Relaxed structures from a DFT study of InMe2(OiPr) adsorbed on hydroxylated α-Al2O3(0001), with 15.3 bridging OH per nm²

They can include metastable forms and reference structures, such as a clean host or a free molecule. Learned potentials proposed many of the starting structures, and made any amorphous part.

A slab (Al49C5H34InO85), relaxed in r2SCAN+rVV10 with the first 35 atoms held:
174
Lattice="12.5758 0 0 -6.2879 10.891 0 0 0 31" pbc="T T F"
Al 0.001 0 5
Al 8.085 1.556 5
Al 3.594 3.112 5
Al -0.897 4.668 5
Al 7.187 6.224 5
Al 2.696 7.78 5
Al -1.796 9.335 5
O 11.002 0.59 5.137
O 1.299 1.069 5.137
O 3.871 1.453 5.137
O 6.511 2.146 5.137
O 9.383 2.625 5.137
O -0.621 3.009 5.137
O 2.019 3.702 5.137
O 4.892 4.181 5.137
O 7.464 4.565 5.137
O -2.472 5.258 5.137
O 0.401 5.737 5.137
O 2.972 6.121 5.137
O 5.612 6.814 5.137
O -4.091 7.293 5.137
O -1.519 7.677 5.137
O 1.121 8.369 5.137
O 3.994 8.848 5.137
O 6.565 9.233 5.137
O -3.37 9.925 5.137
O -0.498 10.404 5.137
O 2.074 10.789 5.137
Al 5.391 1.038 6.002
Al 0.899 2.594 6.002
Al 8.984 4.149 6.002
Al 4.492 5.705 6.002
Al 0.001 7.261 6.002
Al -4.49 8.817 6.002
Al 3.594 10.373 6.002
Al 2.696 0.518 6.281
Al 10.781 2.074 6.281
Al 6.29 3.632 6.28
Al 1.797 5.187 6.281
Al -2.694 6.742 6.28
Al 5.391 8.299 6.283
Al 0.898 9.854 6.28
O 4.276 0.067 7.278
O 6.789 0.562 7.28
O 9.598 0.932 7.28
O -0.213 1.618 7.281
O 2.301 2.117 7.281
O 5.107 2.492 7.278
O 7.868 3.177 7.28
O 10.383 3.668 7.275
O 0.619 4.041 7.281
O 3.376 4.736 7.282
O 5.888 5.227 7.279
O 8.7 5.599 7.276
O -1.114 6.286 7.275
O 1.401 6.783 7.28
O 4.203 7.156 7.284
O 6.971 7.843 7.281
O -3.091 8.336 7.276
O -0.286 8.712 7.278
O 2.477 9.404 7.281
O 4.992 9.893 7.278
O -4.772 10.266 7.278
Al 3.597 3.116 8.144
Al -0.897 4.664 8.147
Al 8.088 1.558 8.152
Al 7.188 6.22 8.153
Al 2.692 7.784 8.157
Al -1.798 9.335 8.151
Al -6.284 10.886 8.153
Al 5.394 1.039 8.606
Al 0.905 2.588 8.617
Al 8.981 4.147 8.608
Al 4.487 5.714 8.613
Al -0.002 7.26 8.604
Al -4.492 8.811 8.613
Al 3.591 10.373 8.614
O 0.202 5.623 9.448
O 8.354 0.134 9.466
O 11.19 0.471 9.47
O 1.123 0.956 9.465
O 3.878 1.667 9.459
O 6.688 2.047 9.477
O 9.205 2.516 9.461
O -0.617 3.216 9.463
O 2.215 3.595 9.482
O 4.7 4.082 9.472
O 7.465 4.796 9.454
O -2.286 5.126 9.464
O 2.963 6.335 9.488
O 5.795 6.707 9.467
O 8.306 7.183 9.468
O -1.518 7.878 9.464
O 1.3 8.268 9.46
O 3.804 8.741 9.464
O 6.566 9.453 9.465
O -3.18 9.795 9.465
O -0.692 10.3 9.462
Al 2.712 0.497 10.386
Al 10.786 2.053 10.394
Al 6.3 3.664 10.396
Al 1.76 5.194 10.384
Al -2.685 6.712 10.39
Al 5.388 8.298 10.396
Al 0.89 9.881 10.378
Al -0.007 0.014 10.728
Al 8.078 1.6 10.723
Al 3.608 3.094 10.699
Al -0.914 4.634 10.717
Al 7.179 6.257 10.727
Al 2.664 7.813 10.733
Al -1.805 9.297 10.725
O 6.868 0.529 11.601
O 9.598 1.086 11.569
O -0.411 1.532 11.629
O 2.476 1.993 11.585
O 7.679 3.122 11.608
O 10.536 3.523 11.612
H 8.422 3.748 11.648
O 0.64 4.239 11.578
O 6.03 5.146 11.575
H 3.991 5.293 11.555
O 8.712 5.749 11.565
O -1.322 6.152 11.63
H -0.48 6.629 11.625
O 1.475 6.72 11.577
O 4.197 7.331 11.574
O 6.766 7.771 11.629
O -2.924 8.179 11.612
O -0.253 9.011 11.619
O 2.266 9.36 11.6
O 5.143 9.78 11.605
H 3.02 9.972 11.634
O -4.753 10.428 11.57
O -2.23 10.818 11.628
H 4.906 0.384 11.684
H 0.331 2.16 11.661
O 5.126 2.796 11.656
O 3.242 4.665 11.664
H 7.507 8.399 11.657
H 5.551 1.963 11.886
H 0.182 8.191 11.874
H 7.141 0.136 12.436
H 2.809 1.727 12.445
H 6.29 4.798 12.43
H 9.76 1.335 12.479
H -1.653 3.259 12.451
H 0.775 4.587 12.489
H 8.869 5.995 12.477
H 1.573 6.413 12.517
H 4.328 7.569 12.492
H -2.547 7.937 12.461
H 5.503 9.502 12.451
H -4.574 10.664 12.48
O 1.484 5.425 13.835
H 5.316 6.278 13.79
In 3.318 4.37 13.894
H -1.145 4.978 14.06
H -0.344 7.353 14.133
H 3.563 1.635 14.313
H 1.832 2.09 14.259
C 2.823 2.384 14.609
C 4.858 5.716 14.604
H -0.227 3.692 14.88
C -0.54 4.737 14.94
C 0.677 5.656 14.975
C 0.262 7.119 15.014
H 1.14 7.768 15.005
H 5.642 5.164 15.125
H 4.408 6.416 15.31
H 2.803 2.408 15.701
H -1.16 4.861 15.831
H 1.252 5.434 15.891
H -0.328 7.342 15.905

A slab (Al49C5H34InO85), relaxed in r2SCAN+rVV10 with the first 35 atoms held:
174
Lattice="12.5758 0 0 -6.2879 10.891 0 0 0 31" pbc="T T F"
Al 0.001 0 5
Al 8.085 1.556 5
Al 3.594 3.112 5
Al -0.897 4.668 5
Al 7.187 6.224 5
Al 2.696 7.78 5
Al -1.796 9.335 5
O 11.002 0.59 5.137
O 1.299 1.069 5.137
O 3.871 1.453 5.137
O 6.511 2.146 5.137
O 9.383 2.625 5.137
O -0.621 3.009 5.137
O 2.019 3.702 5.137
O 4.892 4.181 5.137
O 7.464 4.565 5.137
O -2.472 5.258 5.137
O 0.401 5.737 5.137
O 2.972 6.121 5.137
O 5.612 6.814 5.137
O -4.091 7.293 5.137
O -1.519 7.677 5.137
O 1.121 8.369 5.137
O 3.994 8.848 5.137
O 6.565 9.233 5.137
O -3.37 9.925 5.137
O -0.498 10.404 5.137
O 2.074 10.789 5.137
Al 5.391 1.038 6.002
Al 0.899 2.594 6.002
Al 8.984 4.149 6.002
Al 4.492 5.705 6.002
Al 0.001 7.261 6.002
Al -4.49 8.817 6.002
Al 3.594 10.373 6.002
Al 2.696 0.521 6.28
Al 10.78 2.075 6.281
Al 6.287 3.631 6.279
Al 1.798 5.188 6.283
Al -2.692 6.74 6.28
Al 5.388 8.299 6.282
Al 0.901 9.853 6.281
O 4.276 0.062 7.28
O 6.788 0.559 7.277
O 9.6 0.931 7.28
O -0.213 1.621 7.281
O 2.299 2.112 7.278
O 5.105 2.488 7.278
O 7.864 3.179 7.276
O 10.383 3.671 7.274
O 0.615 4.043 7.282
O 3.377 4.734 7.279
O 5.888 5.228 7.276
O 8.696 5.602 7.277
O -1.112 6.288 7.282
O 1.401 6.782 7.281
O 4.207 7.158 7.28
O 6.971 7.847 7.279
O -3.091 8.338 7.278
O -0.282 8.71 7.28
O 2.479 9.402 7.282
O 4.994 9.897 7.283
O -4.772 10.269 7.28
Al 8.085 1.557 8.145
Al 7.181 6.225 8.145
Al -1.792 9.332 8.142
Al 0.003 0.004 8.152
Al 3.592 3.113 8.155
Al -0.896 4.663 8.16
Al 2.697 7.782 8.164
Al 5.392 1.035 8.604
Al 0.899 2.596 8.614
Al 8.98 4.152 8.603
Al 4.485 5.71 8.611
Al 0.007 7.25 8.615
Al -4.49 8.816 8.603
Al 3.597 10.38 8.622
O 9.187 2.516 9.434
O -2.285 5.146 9.449
O 8.354 0.124 9.465
O 11.203 0.489 9.483
O 1.119 0.966 9.479
O 3.88 1.663 9.461
O 6.688 2.032 9.467
O -0.622 3.216 9.472
O 2.213 3.578 9.465
O 4.702 4.076 9.464
O 7.453 4.795 9.457
O 0.216 5.624 9.475
O 2.975 6.339 9.472
O 5.792 6.708 9.469
O 8.3 7.186 9.462
O -1.526 7.892 9.468
O 1.309 8.248 9.471
O 3.805 8.749 9.468
O 6.576 9.454 9.459
O -3.187 9.807 9.475
O -0.68 10.291 9.463
Al 2.716 0.526 10.396
Al 10.748 2.079 10.39
Al 6.284 3.641 10.374
Al 1.812 5.177 10.398
Al -2.697 6.719 10.37
Al 5.392 8.323 10.397
Al 0.908 9.844 10.375
Al 8.08 1.587 10.712
Al 3.598 3.095 10.732
Al -0.919 4.675 10.744
Al 7.161 6.23 10.71
Al -1.81 9.325 10.702
Al -6.258 10.883 10.719
Al 2.699 7.795 10.752
O 10.518 3.553 11.546
O 8.703 5.768 11.548
H 4.934 0.41 11.643
O 6.892 0.496 11.623
O 9.597 1.13 11.578
O 2.469 1.991 11.591
H 0.386 2.206 11.556
O 5.146 2.787 11.622
O 7.669 3.133 11.583
H 8.437 3.729 11.588
O 0.634 4.205 11.556
O 3.166 4.611 11.631
O 5.969 5.171 11.598
O -1.338 6.219 11.622
O 1.572 6.66 11.619
H -0.575 6.821 11.646
O 4.244 7.469 11.636
O 6.775 7.746 11.619
O -2.995 8.248 11.616
H 7.618 8.212 11.623
O -0.274 8.876 11.558
O 2.256 9.346 11.61
O 5.16 9.816 11.574
O -4.73 10.559 11.645
O -2.198 10.834 11.626
O -0.337 1.551 11.674
H 4.006 5.082 11.673
H 3.005 9.965 11.664
H 5.561 1.982 11.938
H 4.652 6.651 11.93
H -4.329 9.742 11.95
H 2.752 1.654 12.444
H 6.238 4.782 12.435
H 5.36 9.467 12.445
H 7.291 0.211 12.452
H 9.722 1.485 12.492
H 10.506 3.3 12.496
H 0.804 4.355 12.487
H 8.893 5.904 12.475
H 1.928 6.392 12.47
H -2.623 7.947 12.451
H -0.08 9.069 12.475
O 10.345 2.288 13.832
In -0.315 1.387 13.92
H 1.829 3.16 13.881
H 8.475 4.176 14.023
H 7.72 1.833 14.1
H 6.463 9.582 14.218
H 4.714 9.893 14.375
C 0.982 3.005 14.551
H 0.377 3.916 14.585
C 5.711 10.256 14.631
C 9.095 4.027 14.912
H -2.614 4.689 14.853
H 8.669 0.592 14.957
C 8.339 1.634 14.98
C 9.541 2.571 14.959
H 1.369 2.825 15.555
H 5.81 10.242 15.717
H 8.508 4.296 15.793
H 7.726 1.785 15.871
H 10.122 2.416 15.885

A slab (Al49C5H34InO85), relaxed in r2SCAN+rVV10 with the first 35 atoms held:
174
Lattice="12.5758 0 0 -6.2879 10.891 0 0 0 31" pbc="T T F"
Al 0.001 0 5
Al 8.085 1.556 5
Al 3.594 3.112 5
Al -0.897 4.668 5
Al 7.187 6.224 5
Al 2.696 7.78 5
Al -1.796 9.335 5
O 11.002 0.59 5.137
O 1.299 1.069 5.137
O 3.871 1.453 5.137
O 6.511 2.146 5.137
O 9.383 2.625 5.137
O -0.621 3.009 5.137
O 2.019 3.702 5.137
O 4.892 4.181 5.137
O 7.464 4.565 5.137
O -2.472 5.258 5.137
O 0.401 5.737 5.137
O 2.972 6.121 5.137
O 5.612 6.814 5.137
O -4.091 7.293 5.137
O -1.519 7.677 5.137
O 1.121 8.369 5.137
O 3.994 8.848 5.137
O 6.565 9.233 5.137
O -3.37 9.925 5.137
O -0.498 10.404 5.137
O 2.074 10.789 5.137
Al 5.391 1.038 6.002
Al 0.899 2.594 6.002
Al 8.984 4.149 6.002
Al 4.492 5.705 6.002
Al 0.001 7.261 6.002
Al -4.49 8.817 6.002
Al 3.594 10.373 6.002
Al 2.694 0.52 6.281
Al 10.78 2.075 6.279
Al 6.288 3.632 6.283
Al 1.798 5.186 6.281
Al -2.695 6.742 6.281
Al 5.391 8.298 6.282
Al 0.9 9.854 6.28
O 4.276 0.064 7.283
O 6.787 0.557 7.281
O 9.596 0.932 7.277
O -0.22 1.623 7.274
O 2.299 2.115 7.276
O 5.104 2.486 7.283
O 7.867 3.177 7.281
O 10.38 3.672 7.277
O 0.613 4.046 7.276
O 3.379 4.733 7.279
O 5.892 5.226 7.28
O 8.699 5.601 7.279
O -1.114 6.29 7.28
O 1.4 6.782 7.278
O 4.21 7.155 7.279
O 6.972 7.844 7.281
O -3.092 8.341 7.283
O -0.281 8.715 7.281
O 2.48 9.399 7.28
O 4.992 9.894 7.276
O -4.772 10.266 7.281
Al -0.001 0.001 8.148
Al -1.794 9.335 8.145
Al 8.086 1.554 8.15
Al 3.591 3.113 8.158
Al -0.899 4.667 8.15
Al 7.188 6.223 8.155
Al 2.7 7.776 8.151
Al 5.385 1.041 8.611
Al 0.894 2.599 8.607
Al 8.979 4.15 8.613
Al 4.492 5.701 8.614
Al 0.003 7.259 8.609
Al -4.493 8.821 8.617
Al 3.593 10.37 8.61
O 1.095 0.961 9.439
O 8.363 0.119 9.462
O 11.181 0.473 9.466
O 3.865 1.658 9.476
O 6.696 2.03 9.469
O 9.197 2.519 9.465
O -0.624 3.234 9.46
O 2.206 3.595 9.453
O 4.705 4.069 9.468
O 7.463 4.789 9.467
O -2.289 5.146 9.467
O 0.214 5.633 9.466
O 2.973 6.341 9.465
O 5.798 6.699 9.471
O 8.301 7.19 9.468
O -1.521 7.901 9.456
O 1.311 8.255 9.464
O 3.809 8.741 9.467
O 6.562 9.452 9.461
O -3.178 9.827 9.49
O -0.685 10.303 9.483
Al 2.646 0.53 10.384
Al 10.782 2.07 10.384
Al 6.289 3.629 10.392
Al 1.8 5.179 10.384
Al -2.695 6.739 10.388
Al 5.393 8.295 10.391
Al 0.916 9.851 10.381
Al 12.556 0.01 10.721
Al 8.068 1.578 10.722
Al 3.567 3.12 10.738
Al -0.921 4.686 10.722
Al 7.165 6.245 10.731
Al 2.679 7.792 10.722
Al -1.799 9.335 10.707
O 2.432 1.994 11.544
O -0.256 8.867 11.548
O 6.948 0.436 11.611
H 4.878 0.645 11.561
O 9.605 1.098 11.57
O -0.422 1.545 11.611
H 0.331 2.16 11.608
O 5.121 2.641 11.555
O 7.663 3.094 11.629
O -2.048 3.555 11.607
O 0.621 4.212 11.567
O 3.169 4.647 11.631
O 6.038 5.109 11.61
O 8.71 5.776 11.572
O -1.321 6.21 11.624
O 1.551 6.665 11.614
H -0.561 6.814 11.636
O 4.217 7.319 11.571
O 6.765 7.769 11.63
O -2.933 8.238 11.6
O 2.277 9.315 11.63
O 5.142 9.776 11.614
O -4.767 10.459 11.576
H 8.416 3.709 11.657
H 3.926 5.257 11.655
H 7.507 8.398 11.662
H 3.036 9.923 11.659
O -2.131 10.883 11.7
H 7.354 0.135 12.428
H -1.662 3.277 12.441
H 6.405 4.822 12.45
H 1.957 6.366 12.432
H -2.581 7.95 12.445
H 5.547 9.501 12.441
H 9.768 1.363 12.475
H 2.38 1.771 12.496
H 5.277 2.842 12.478
H 0.79 4.461 12.475
H 8.883 6.014 12.483
H 4.386 7.581 12.475
H -0.002 8.952 12.465
H -4.667 10.817 12.487
O 2.196 0.745 13.864
H 6.288 1.687 13.911
In -2.152 10.836 13.934
H 12.15 0.292 14.034
H 0.364 2.648 14.052
H -1.538 8.122 14.213
H -3.289 8.403 14.387
C 5.433 1.559 14.575
H 4.844 2.48 14.587
C -2.297 8.787 14.632
C 0.157 0.072 14.934
H 6.767 9.919 14.9
C 1.366 0.998 14.979
C 0.937 2.46 14.964
H 1.812 3.115 14.967
H 5.801 1.383 15.587
H -2.181 8.769 15.716
H 12.089 0.207 15.807
H 0.314 2.705 15.827
H 1.919 0.807 15.915

The free adsorbate (C5H13InO), relaxed in r2SCAN+rVV10:
20
C5H13InO
In 1.542 -0.526 -0.19
C 3.261 0.457 -1.002
H 4.116 0.36 -0.334
H 3.53 0.03 -1.967
H 3.014 1.51 -1.128
C 0.893 -2.465 0.474
H 0.576 -3.054 -0.387
H 0.045 -2.35 1.148
H 1.694 -2.999 0.982
C -1.995 -0.087 -0.638
C -1.19 0.587 0.466
C -1.847 1.884 0.917
O 0.115 0.884 0.021
H -2.033 0.565 -1.514
H -1.527 -1.031 -0.933
H -3.017 -0.304 -0.318
H -1.16 -0.098 1.333
H -1.905 2.577 0.075
H -1.254 2.353 1.702
H -2.856 1.707 1.296
